Relaxed structures: P6/mmm HfB2(0001) on F-43m ErAuSn(110)

11 cells of HfB2(0001) on 3 of ErAuSn(110), with [5-4-10] along [1-1-2]; the film is strained by +2.9% and −3.5% in the plane and +0.5% along its normal. The learned potential PET-MAD placed the film on the substrate, for up to three pairs of terminations. DFT then relaxed up to 6 Å on each side of the interface, with the rest of the substrate held and the rest of the film rigid, and the same atoms of each slab alone.

The interface (30 Au, 88 B, 30 Er, 44 Hf and 30 Sn atoms), relaxed in r2SCAN+rVV10:
222
Lattice="4.6795 6.6178 0 -9.3589 6.6178 0 0 0 50.4" pbc="T T F"
Sn -7.021 6.569 7.196
Sn -2.341 6.569 7.196
Sn 2.338 6.569 7.196
Au -0.001 1.525 7.38
Er -2.343 3.335 7.404
Er 2.337 3.335 7.404
Au -4.681 8.143 7.38
Au -0.001 8.143 7.38
Er -2.343 9.952 7.404
Er 0 0.027 9.731
Sn -4.68 3.334 9.74
Sn 0 3.334 9.74
Er -4.679 6.645 9.731
Er 0 6.645 9.731
Sn -4.68 9.952 9.74
Au -7.019 4.988 9.764
Au -2.339 4.988 9.764
Au 2.34 4.988 9.764
Au 0 1.654 12.131
Er -2.34 3.309 12.131
Er 2.34 3.309 12.131
Sn -7.019 6.618 12.131
Sn -2.34 6.618 12.131
Sn 2.34 6.618 12.131
Au -4.679 8.272 12.131
Au 0 8.272 12.131
Er -2.34 9.927 12.131
Er 0 0 14.471
Sn -4.679 3.309 14.471
Sn 0 3.309 14.471
Au -7.019 4.963 14.471
Au -2.34 4.963 14.471
Au 2.34 4.963 14.471
Er -4.679 6.618 14.471
Er 0 6.618 14.471
Sn -4.679 9.927 14.471
Au 0 1.654 16.811
Er -2.34 3.309 16.811
Er 2.34 3.309 16.811
Sn -7.019 6.618 16.811
Sn -2.34 6.618 16.811
Sn 2.34 6.618 16.811
Au -4.679 8.272 16.811
Au 0 8.272 16.811
Er -2.34 9.927 16.811
Er 0 0 19.15
Sn -4.679 3.309 19.15
Sn 0 3.309 19.15
Au -7.019 4.963 19.15
Au -2.34 4.963 19.15
Au 2.34 4.963 19.15
Er -4.679 6.618 19.15
Er 0 6.618 19.15
Sn -4.679 9.927 19.15
Au 0 1.654 21.49
Er -2.34 3.309 21.49
Er 2.34 3.309 21.49
Sn -7.019 6.618 21.49
Sn -2.34 6.618 21.49
Sn 2.34 6.618 21.49
Au -4.679 8.272 21.49
Au 0 8.272 21.49
Er -2.34 9.927 21.49
Er 0 0 23.83
Sn -4.679 3.309 23.83
Sn 0 3.309 23.83
Au -7.019 4.963 23.83
Au -2.34 4.963 23.83
Au 2.34 4.963 23.83
Er -4.679 6.618 23.83
Er 0 6.618 23.83
Sn -4.679 9.927 23.83
Au -0.015 1.679 26.125
Sn 2.35 6.586 26.146
Au -4.668 8.292 26.11
Au 0.002 8.279 26.143
Sn -7.033 6.605 26.175
Sn -2.334 6.583 26.198
Er -7.018 9.926 26.203
Er -2.339 9.955 26.21
Er -2.352 3.351 26.282
Er 0.105 6.369 28.349
Er -4.699 6.577 28.395
Er -4.733 13.111 28.36
Sn 0.001 3.032 28.645
Sn -4.636 9.735 28.622
Sn -0.112 9.764 28.598
Au 2.382 4.745 28.743
Au -7.038 4.983 28.693
Au -2.342 4.945 28.788
Hf -3.41 2.446 31.116
Hf 2.124 3.08 31.061
Hf -6.841 6.668 31.146
Hf -1.756 10.295 31.115
Hf -4.705 11.508 31.136
Hf -0.435 1.29 31.21
Hf -0.87 4.316 31.171
Hf -3.848 5.473 31.208
Hf 1.705 6.114 31.197
Hf -1.303 7.266 31.171
Hf -4.297 8.431 31.206
B 0.978 4.48 32.849
B 2.818 4.669 32.845
B -7.959 8.093 32.844
B -6.125 8.284 32.847
B -0.585 8.884 32.845
B -5.417 9.889 32.841
B -3.57 10.087 32.845
B -2.867 11.692 32.85
B -1.577 2.68 32.857
B 0.279 2.882 32.858
B -4.569 3.862 32.851
B -2.716 4.067 32.859
B -5.705 5.266 32.853
B -2.014 5.678 32.872
B -0.155 5.887 32.871
B 3.522 6.278 32.862
B -8.665 6.481 32.86
B -5.006 6.87 32.875
B -3.136 7.076 32.875
B 0.542 7.492 32.859
B 2.399 7.695 32.869
B -2.435 8.683 32.851
Hf -0.443 1.27 34.6
Hf -3.427 2.47 34.6
Hf 2.109 3.073 34.595
Hf -0.871 4.276 34.601
Hf -3.853 5.471 34.601
Hf 1.684 6.078 34.602
Hf -6.833 6.678 34.602
Hf -1.298 7.286 34.602
Hf -4.28 8.486 34.6
Hf -1.728 10.288 34.596
Hf -4.703 11.49 34.595
B -1.588 2.669 36.338
B 0.268 2.871 36.338
B -4.566 3.872 36.338
B -2.71 4.074 36.338
B 0.964 4.474 36.338
B 2.82 4.676 36.338
B -5.688 5.277 36.338
B -2.014 5.677 36.338
B -0.158 5.879 36.338
B 3.517 6.279 36.338
B -8.666 6.481 36.338
B -4.992 6.88 36.338
B -3.135 7.082 36.338
B 0.539 7.482 36.338
B 2.395 7.684 36.338
B -7.969 8.083 36.338
B -6.113 8.285 36.338
B -2.439 8.685 36.338
B -0.583 8.887 36.338
B -5.417 9.888 36.338
B -3.561 10.09 36.338
B -2.865 11.693 36.338
Hf -0.447 1.266 38.084
Hf -3.425 2.469 38.084
Hf 2.105 3.071 38.084
Hf -0.873 4.274 38.084
Hf -3.851 5.478 38.084
Hf 1.679 6.079 38.084
Hf -6.829 6.681 38.084
Hf -1.298 7.282 38.084
Hf -4.276 8.486 38.084
Hf -1.724 10.29 38.084
Hf -4.702 11.494 38.084
B -1.588 2.667 39.809
B 0.268 2.869 39.809
B -4.566 3.87 39.809
B -2.71 4.072 39.809
B 0.964 4.472 39.809
B 2.82 4.674 39.809
B -5.688 5.275 39.809
B -2.014 5.675 39.809
B -0.158 5.877 39.809
B 3.517 6.277 39.809
B -8.666 6.479 39.809
B -4.992 6.878 39.809
B -3.136 7.08 39.809
B 0.539 7.48 39.809
B 2.395 7.682 39.809
B -7.969 8.081 39.809
B -6.114 8.284 39.809
B -2.439 8.683 39.809
B -0.583 8.885 39.809
B -5.417 9.886 39.809
B -3.561 10.088 39.809
B -2.864 11.691 39.809
Hf -0.448 1.264 41.557
Hf -3.426 2.468 41.557
Hf 2.104 3.069 41.557
Hf -0.874 4.273 41.557
Hf -3.852 5.476 41.557
Hf 1.679 6.077 41.557
Hf -6.829 6.679 41.557
Hf -1.299 7.281 41.557
Hf -4.277 8.484 41.557
Hf -1.725 10.289 41.557
Hf -4.702 11.492 41.557
B -1.593 2.663 43.173
B 0.277 2.873 43.171
B -4.571 3.866 43.173
B -2.701 4.076 43.171
B 0.959 4.467 43.173
B 2.829 4.677 43.171
B -5.679 5.279 43.171
B -2.019 5.671 43.173
B -0.148 5.881 43.171
B 3.511 6.272 43.173
B -8.656 6.482 43.171
B -4.997 6.874 43.173
B -3.126 7.084 43.171
B 0.534 7.476 43.173
B 2.404 7.685 43.171
B -7.974 8.077 43.173
B -6.104 8.287 43.171
B -2.444 8.679 43.173
B -0.574 8.889 43.171
B -5.422 9.882 43.173
B -3.552 10.092 43.171
B -2.87 11.687 43.173

The strained slab of P6/mmm HfB2(0001) alone (88 B and 44 Hf atoms), relaxed in r2SCAN+rVV10:
132
Lattice="4.6795 6.6178 0 -9.3589 6.6178 0 0 0 25.6" pbc="T T F"
Hf -0.452 1.246 6.799
Hf -3.43 2.449 6.799
Hf 2.1 3.051 6.799
Hf -0.877 4.254 6.799
Hf -3.855 5.457 6.799
Hf 1.675 6.059 6.799
Hf -6.833 6.66 6.799
Hf -1.303 7.262 6.799
Hf -4.281 8.465 6.799
Hf -1.728 10.27 6.799
Hf -4.706 11.473 6.799
B -1.591 2.652 8.485
B 0.262 2.848 8.485
B -4.569 3.855 8.485
B -2.716 4.052 8.485
B 0.961 4.457 8.485
B 2.815 4.653 8.485
B -5.694 5.255 8.485
B -2.017 5.66 8.485
B -0.163 5.856 8.485
B 3.513 6.261 8.485
B -8.671 6.458 8.485
B -4.995 6.863 8.485
B -3.141 7.06 8.485
B 0.535 7.465 8.485
B 2.389 7.661 8.485
B -7.973 8.066 8.485
B -6.119 8.263 8.485
B -2.442 8.668 8.485
B -0.589 8.865 8.485
B -5.42 9.871 8.485
B -3.567 10.068 8.485
B -2.868 11.676 8.485
Hf -0.452 1.246 10.229
Hf -3.43 2.449 10.229
Hf 2.1 3.051 10.229
Hf -0.877 4.254 10.229
Hf -3.855 5.457 10.229
Hf 1.675 6.059 10.229
Hf -6.833 6.66 10.229
Hf -1.303 7.262 10.229
Hf -4.281 8.465 10.229
Hf -1.728 10.27 10.229
Hf -4.706 11.473 10.229
B -1.593 2.649 11.966
B 0.263 2.851 11.967
B -4.571 3.852 11.966
B -2.715 4.054 11.967
B 0.96 4.454 11.966
B 2.816 4.656 11.967
B -5.692 5.257 11.967
B -2.018 5.657 11.966
B -0.162 5.859 11.967
B 3.512 6.259 11.966
B -8.67 6.461 11.967
B -4.996 6.86 11.966
B -3.14 7.062 11.967
B 0.534 7.462 11.966
B 2.39 7.664 11.967
B -7.974 8.063 11.966
B -6.118 8.265 11.967
B -2.444 8.665 11.966
B -0.587 8.867 11.967
B -5.421 9.868 11.966
B -3.565 10.07 11.967
B -2.869 11.673 11.966
Hf -0.452 1.246 13.713
Hf -3.43 2.45 13.713
Hf 2.1 3.051 13.713
Hf -0.877 4.254 13.713
Hf -3.855 5.458 13.713
Hf 1.675 6.059 13.713
Hf -6.833 6.661 13.713
Hf -1.303 7.262 13.713
Hf -4.281 8.466 13.713
Hf -1.728 10.271 13.713
Hf -4.706 11.474 13.713
B -1.593 2.647 15.437
B 0.263 2.849 15.438
B -4.571 3.85 15.437
B -2.715 4.052 15.438
B 0.96 4.452 15.437
B 2.816 4.654 15.438
B -5.693 5.255 15.438
B -2.018 5.655 15.437
B -0.162 5.857 15.438
B 3.512 6.257 15.437
B -8.671 6.459 15.438
B -4.996 6.858 15.437
B -3.14 7.06 15.438
B 0.534 7.46 15.437
B 2.39 7.662 15.438
B -7.974 8.062 15.437
B -6.118 8.264 15.438
B -2.443 8.663 15.437
B -0.588 8.865 15.438
B -5.421 9.866 15.437
B -3.566 10.068 15.438
B -2.869 11.671 15.437
Hf -0.453 1.245 17.186
Hf -3.431 2.448 17.186
Hf 2.099 3.049 17.186
Hf -0.878 4.253 17.186
Hf -3.856 5.456 17.186
Hf 1.674 6.058 17.186
Hf -6.834 6.659 17.186
Hf -1.304 7.261 17.186
Hf -4.282 8.464 17.186
Hf -1.729 10.269 17.186
Hf -4.707 11.472 17.186
B -1.598 2.643 18.801
B 0.273 2.853 18.8
B -4.576 3.846 18.801
B -2.705 4.056 18.8
B 0.954 4.448 18.801
B 2.825 4.657 18.8
B -5.683 5.259 18.8
B -2.023 5.651 18.801
B -0.153 5.861 18.8
B 3.507 6.252 18.801
B -8.661 6.462 18.8
B -5.001 6.854 18.801
B -3.131 7.064 18.8
B 0.529 7.456 18.801
B 2.4 7.666 18.8
B -7.979 8.057 18.801
B -6.108 8.267 18.8
B -2.449 8.659 18.801
B -0.578 8.869 18.8
B -5.426 9.862 18.801
B -3.556 10.072 18.8
B -2.874 11.667 18.801

The interface (30 Au, 88 B, 30 Er, 44 Hf and 30 Sn atoms), relaxed in r2SCAN+rVV10:
222
Lattice="4.6795 6.6178 0 -9.3589 6.6178 0 0 0 50.4" pbc="T T F"
Sn -7.021 6.569 7.378
Sn -2.341 6.569 7.378
Sn 2.338 6.569 7.378
Au -0.001 1.525 7.562
Er -2.343 3.335 7.586
Er 2.337 3.335 7.586
Au -4.681 8.143 7.562
Au -0.001 8.143 7.562
Er -2.343 9.952 7.586
Er 0 0.027 9.913
Sn -4.68 3.334 9.921
Sn 0 3.334 9.921
Au -7.019 4.988 9.946
Au -2.339 4.988 9.946
Au 2.34 4.988 9.946
Er -4.679 6.645 9.913
Er 0 6.645 9.913
Sn -4.68 9.952 9.921
Au 0 1.654 12.313
Er -2.34 3.309 12.313
Er 2.34 3.309 12.313
Sn -7.019 6.618 12.313
Sn -2.34 6.618 12.313
Sn 2.34 6.618 12.313
Au -4.679 8.272 12.313
Au 0 8.272 12.313
Er -2.34 9.927 12.313
Er 0 0 14.652
Sn -4.679 3.309 14.652
Sn 0 3.309 14.652
Au -7.019 4.963 14.652
Au -2.34 4.963 14.652
Au 2.34 4.963 14.652
Er -4.679 6.618 14.652
Er 0 6.618 14.652
Sn -4.679 9.927 14.652
Au 0 1.654 16.992
Er -2.34 3.309 16.992
Er 2.34 3.309 16.992
Sn -7.019 6.618 16.992
Sn -2.34 6.618 16.992
Sn 2.34 6.618 16.992
Au -4.679 8.272 16.992
Au 0 8.272 16.992
Er -2.34 9.927 16.992
Er 0 0 19.332
Sn -4.679 3.309 19.332
Sn 0 3.309 19.332
Au -7.019 4.963 19.332
Au -2.34 4.963 19.332
Au 2.34 4.963 19.332
Er -4.679 6.618 19.332
Er 0 6.618 19.332
Sn -4.679 9.927 19.332
Au 0 1.654 21.672
Er -2.34 3.309 21.672
Er 2.34 3.309 21.672
Sn -7.019 6.618 21.672
Sn -2.34 6.618 21.672
Sn 2.34 6.618 21.672
Au -4.679 8.272 21.672
Au 0 8.272 21.672
Er -2.34 9.927 21.672
Er 0 0 24.011
Sn -4.679 3.309 24.011
Sn 0 3.309 24.011
Au -7.019 4.963 24.011
Au -2.34 4.963 24.011
Au 2.34 4.963 24.011
Er -4.679 6.618 24.011
Er 0 6.618 24.011
Sn -4.679 9.927 24.011
Er -2.341 3.272 26.342
Au -4.655 8.272 26.327
Au -0.029 8.261 26.332
Er -7.031 9.853 26.307
Au -0.008 1.577 26.356
Sn -7.026 6.602 26.448
Sn -2.368 6.6 26.357
Sn 2.306 6.575 26.352
Er -2.324 9.937 26.352
Sn -4.655 3.335 28.644
Sn -0.063 3.363 28.636
Au 2.274 4.76 28.611
Au -2.436 4.95 28.631
Au -6.912 4.996 28.741
Er -0.071 6.674 28.746
Sn -4.609 10.059 28.665
Er 4.228 6.739 28.901
Er -4.635 6.967 28.913
B 1.973 6.445 30.829
B -6.524 7.046 30.844
B -2.824 7.44 30.84
B -5.848 8.643 30.836
B -3.974 8.848 30.796
B -2 1.427 30.88
B -0.155 1.65 30.893
B -3.114 2.819 30.92
B 0.539 3.259 30.938
B 2.395 3.453 30.897
B -2.427 4.43 30.921
B -0.57 4.666 30.927
B 3.096 5.053 30.889
B -5.417 5.64 30.94
B -3.527 5.824 30.891
B -8.393 6.858 30.934
B -1.014 7.629 30.945
B -0.293 9.217 30.854
B -3.281 10.473 30.862
B -1.426 10.651 30.854
B -4.413 11.896 30.97
B 0.116 6.225 31.056
Hf -1.301 3.038 32.599
Hf -4.273 4.242 32.597
Hf 1.27 4.843 32.64
Hf -7.257 5.461 32.604
Hf -1.733 6.056 32.636
Hf 3.795 6.653 32.615
Hf -4.691 7.264 32.578
Hf 0.829 7.85 32.605
Hf -7.672 8.454 32.58
Hf -2.144 9.058 32.572
Hf -5.132 10.26 32.582
B -0.156 1.637 34.342
B -3.135 2.84 34.343
B 0.544 3.236 34.343
B 2.395 3.439 34.341
B -2.438 4.444 34.343
B -0.584 4.645 34.339
B 3.098 5.045 34.34
B -5.416 5.648 34.339
B -3.566 5.849 34.337
B 1.969 6.454 34.342
B -8.39 6.852 34.341
B -6.533 7.054 34.336
B -2.863 7.457 34.339
B -1.01 7.656 34.345
B -5.833 8.655 34.338
B -3.989 8.856 34.337
B -0.309 9.259 34.334
B -3.288 10.459 34.333
B -1.438 10.662 34.33
B -4.409 11.865 34.34
B -2.009 1.437 34.351
B 0.114 6.252 34.358
Hf -1.296 3.041 36.072
Hf -4.274 4.245 36.072
Hf 1.256 4.846 36.072
Hf -7.252 5.448 36.072
Hf -1.722 6.05 36.072
Hf 3.808 6.651 36.072
Hf -4.7 7.253 36.072
Hf 0.831 7.854 36.072
Hf -7.677 8.456 36.072
Hf -2.147 9.058 36.072
Hf -5.125 10.261 36.072
B -2.012 1.436 37.818
B -0.156 1.638 37.818
B -3.134 2.841 37.818
B 0.541 3.241 37.818
B 2.397 3.443 37.818
B -2.437 4.444 37.818
B -0.581 4.646 37.818
B 3.093 5.046 37.818
B -5.415 5.647 37.818
B -3.559 5.849 37.818
B 0.115 6.249 37.818
B 1.971 6.451 37.818
B -8.393 6.85 37.818
B -6.537 7.053 37.818
B -2.863 7.452 37.818
B -1.006 7.654 37.818
B -5.84 8.655 37.818
B -3.984 8.857 37.818
B -0.31 9.257 37.818
B -3.288 10.46 37.818
B -1.432 10.662 37.818
B -4.41 11.865 37.818
Hf -1.298 3.042 39.554
Hf -4.276 4.245 39.554
Hf 1.254 4.846 39.554
Hf -7.254 5.448 39.554
Hf -1.724 6.05 39.554
Hf 3.807 6.651 39.554
Hf -4.702 7.253 39.554
Hf 0.829 7.854 39.554
Hf -7.679 8.456 39.554
Hf -2.149 9.058 39.554
Hf -5.127 10.261 39.554
B -2.016 1.437 41.262
B -0.159 1.635 41.264
B -3.137 2.838 41.264
B 0.536 3.242 41.262
B 2.393 3.44 41.264
B -2.442 4.445 41.262
B -0.585 4.643 41.264
B 3.089 5.046 41.262
B -5.419 5.648 41.262
B -3.562 5.846 41.264
B 0.111 6.25 41.262
B 1.968 6.448 41.264
B -8.397 6.851 41.262
B -6.54 7.049 41.264
B -2.867 7.453 41.262
B -1.01 7.651 41.264
B -5.845 8.656 41.262
B -3.988 8.854 41.264
B -0.315 9.258 41.262
B -3.292 10.461 41.262
B -1.435 10.659 41.264
B -4.413 11.862 41.264
Hf -1.298 3.042 42.985
Hf -4.276 4.246 42.985
Hf 1.254 4.847 42.985
Hf -7.254 5.449 42.985
Hf -1.724 6.051 42.985
Hf 3.807 6.652 42.985
Hf -4.701 7.254 42.985
Hf 0.829 7.856 42.985
Hf -7.679 8.457 42.985
Hf -2.149 9.059 42.985
Hf -5.127 10.262 42.985

The strained slab of P6/mmm HfB2(0001) alone (88 B and 44 Hf atoms), relaxed in r2SCAN+rVV10:
132
Lattice="4.6795 6.6178 0 -9.3589 6.6178 0 0 0 25.6" pbc="T T F"
B -0.146 1.63 6.75
B -3.124 2.833 6.75
B 0.517 3.198 6.75
B 2.407 3.435 6.75
B -2.461 4.401 6.75
B -0.571 4.638 6.75
B 3.069 5.003 6.75
B -5.439 5.604 6.75
B -3.549 5.841 6.75
B 0.091 6.206 6.75
B 1.981 6.442 6.75
B -8.417 6.808 6.75
B -6.527 7.044 6.75
B -2.887 7.409 6.75
B -0.997 7.646 6.75
B 2.644 8.011 6.75
B -5.865 8.613 6.75
B -3.975 8.849 6.75
B -0.334 9.214 6.75
B -3.312 10.417 6.75
B -1.422 10.654 6.75
B -4.4 11.857 6.75
Hf -1.304 3.015 8.37
Hf -4.281 4.219 8.37
Hf 1.249 4.82 8.37
Hf -7.259 5.422 8.37
Hf -1.729 6.024 8.37
Hf 3.801 6.625 8.37
Hf -4.707 7.227 8.37
Hf 0.823 7.828 8.37
Hf -7.685 8.43 8.37
Hf -2.154 9.032 8.37
Hf -5.132 10.235 8.37
B -0.165 1.611 10.146
B -3.142 2.814 10.145
B 0.535 3.217 10.146
B 2.388 3.416 10.145
B -2.443 4.42 10.146
B -0.59 4.619 10.145
B 3.088 5.022 10.146
B -5.42 5.623 10.146
B -3.568 5.822 10.146
B 0.11 6.225 10.146
B 1.962 6.424 10.146
B -8.398 6.827 10.145
B -6.546 7.026 10.146
B -2.868 7.428 10.146
B -1.015 7.627 10.145
B 2.662 8.03 10.145
B -5.846 8.631 10.145
B -3.993 8.831 10.146
B -0.316 9.233 10.145
B -3.293 10.436 10.146
B -1.441 10.635 10.145
B -4.419 11.839 10.145
Hf -1.304 3.016 11.889
Hf -4.281 4.219 11.889
Hf 1.249 4.82 11.889
Hf -7.259 5.422 11.889
Hf -1.729 6.024 11.889
Hf 3.801 6.625 11.889
Hf -4.707 7.227 11.889
Hf 0.823 7.829 11.889
Hf -7.685 8.43 11.889
Hf -2.154 9.032 11.889
Hf -5.132 10.235 11.889
B -0.163 1.612 13.635
B -3.141 2.815 13.635
B 0.534 3.215 13.635
B 2.39 3.417 13.635
B -2.444 4.418 13.635
B -0.588 4.62 13.635
B 3.086 5.02 13.635
B -5.422 5.621 13.635
B -3.566 5.824 13.635
B 0.108 6.223 13.635
B 1.964 6.425 13.635
B -8.4 6.825 13.635
B -6.544 7.027 13.635
B -2.87 7.426 13.635
B -1.014 7.628 13.635
B 2.66 8.028 13.635
B -5.848 8.63 13.635
B -3.991 8.832 13.635
B -0.317 9.231 13.635
B -3.295 10.434 13.635
B -1.439 10.636 13.635
B -4.417 11.84 13.635
Hf -1.306 3.016 15.371
Hf -4.283 4.219 15.371
Hf 1.247 4.821 15.371
Hf -7.261 5.422 15.371
Hf -1.731 6.024 15.371
Hf 3.799 6.625 15.371
Hf -4.709 7.227 15.371
Hf 0.821 7.829 15.371
Hf -7.687 8.43 15.371
Hf -2.156 9.032 15.371
Hf -5.134 10.235 15.371
B -0.166 1.609 17.081
B -3.144 2.812 17.081
B 0.529 3.216 17.079
B 2.386 3.414 17.081
B -2.449 4.419 17.079
B -0.592 4.617 17.081
B 3.081 5.021 17.079
B -5.427 5.622 17.079
B -3.57 5.82 17.081
B 0.104 6.224 17.079
B 1.961 6.422 17.081
B -8.405 6.825 17.079
B -6.548 7.024 17.081
B -2.874 7.427 17.079
B -1.017 7.625 17.081
B 2.656 8.029 17.079
B -5.852 8.63 17.079
B -3.995 8.828 17.081
B -0.322 9.232 17.079
B -3.3 10.435 17.079
B -1.443 10.633 17.081
B -4.42 11.836 17.081
Hf -1.305 3.017 18.802
Hf -4.283 4.22 18.802
Hf 1.247 4.822 18.802
Hf -7.261 5.423 18.802
Hf -1.731 6.025 18.802
Hf 3.799 6.626 18.802
Hf -4.709 7.228 18.802
Hf 0.822 7.83 18.802
Hf -7.686 8.431 18.802
Hf -2.156 9.033 18.802
Hf -5.134 10.236 18.802
